Relaxed surfaces of Te2Hf (R-3m)

Miller indices refer to the conventional cell with roughly a = 4.0 Å, c = 20.7 Å. A slab's termination, or an adsorbate's site, needn't be the most stable one. Unless it was free, the lattice is the bulk crystal's, which may come from another functional.

A (0001) slab (2 Hf and 4 Te atoms), relaxed in r2SCAN+D4:
6
Lattice="3.9925 0 0 -1.9962 3.4576 0 0 0 25.525" pbc="T T F"
Te 0 0 7.496
Hf 0 2.305 9.236
Te 1.996 1.153 10.977
Te 0 2.305 14.548
Hf 1.996 1.153 16.289
Te 0 0 18.029
